Relaxed structures: In0.5625Al0.3125Ga0.125As/InP on InP(001)

Each layer is strained to the substrate's lattice, and an alloy is one quasirandom cell.

A superlattice of the two layers (Al6As24Ga4In38P24), relaxed in r2SCAN:
96
Lattice="8.3226 0 0 0 8.3226 0 0 0 35.3733" pbc="T T T"
Ga 4.204 4.165 0.747
In 8.277 4.166 0.784
In 4.203 8.32 0.784
In 8.268 8.321 0.787
As 2.194 4.176 2.14
As 6.124 4.172 2.315
As 2.075 8.307 2.266
As 6.233 8.321 2.441
In 2.118 2.119 3.727
Ga 6.197 2.12 3.735
In 2.122 6.201 3.782
Al 6.203 6.213 3.752
As 8.225 2.192 5.127
As 4.253 2.083 5.249
As 8.207 6.132 5.172
As 4.283 6.242 5.293
Al 4.211 0.019 6.62
In 8.266 0.02 6.61
Al 4.208 4.144 6.611
Al 8.268 4.143 6.6
As 2.077 4.154 7.872
As 2.187 0 7.993
As 6.239 4.058 8.015
As 6.123 0.101 8.139
In 2.121 2.119 9.53
Al 6.209 2.122 9.534
In 2.128 6.196 9.523
In 6.211 6.201 9.526
As 8.215 2.086 10.926
As 8.321 6.243 11.024
As 4.277 2.2 11.056
As 4.182 6.127 11.152
In 4.22 0.027 12.545
In 8.255 0.031 12.543
In 8.266 4.136 12.547
Ga 4.221 4.138 12.585
As 2.171 4.132 13.926
As 2.075 0.021 14.003
As 6.158 4.159 14.139
As 6.238 0.002 14.219
In 2.097 2.1 15.547
In 2.098 6.217 15.497
Al 6.224 6.226 15.545
Ga 6.224 2.098 15.551
As 4.258 2.082 17.014
As 8.225 2.102 16.976
As 4.252 6.238 16.99
As 8.233 6.218 16.951
In 8.287 8.315 18.525
In 4.195 4.167 18.578
In 8.287 4.167 18.57
In 4.194 8.315 18.573
P 2.078 4.163 20.001
P 2.068 8.32 19.985
P 6.244 4.166 20.079
P 6.253 8.317 20.062
In 2.077 2.076 21.476
In 6.245 2.076 21.526
In 2.077 6.246 21.48
In 6.245 6.246 21.536
P 0.013 2.08 22.974
P 4.148 2.078 22.968
P 0.015 6.242 22.979
P 4.147 6.243 22.973
In 0.006 0.001 24.445
In 4.155 0.001 24.443
In 0.006 4.16 24.445
In 4.155 4.16 24.443
P 2.08 0 25.915
P 6.242 0 25.906
P 2.08 4.161 25.92
P 6.243 4.161 25.911
In 2.078 2.077 27.384
In 6.246 2.077 27.384
In 2.078 6.245 27.384
In 6.246 6.245 27.384
P 4.159 2.077 28.846
P 4.159 6.246 28.846
P 0.003 2.069 28.861
P 0.003 6.254 28.862
In 4.154 0.001 30.32
In 0.01 4.161 30.313
In 4.153 4.161 30.306
In 0.009 0.001 30.358
P 2.102 0.001 31.834
P 6.223 0.002 31.798
P 2.084 4.161 31.791
P 6.24 4.16 31.754
In 6.223 2.101 33.242
In 6.223 6.222 33.235
In 2.103 2.101 33.291
In 2.103 6.223 33.29
P 8.301 2.081 34.701
P 8.298 6.244 34.693
P 4.188 2.178 34.782
P 4.191 6.146 34.774
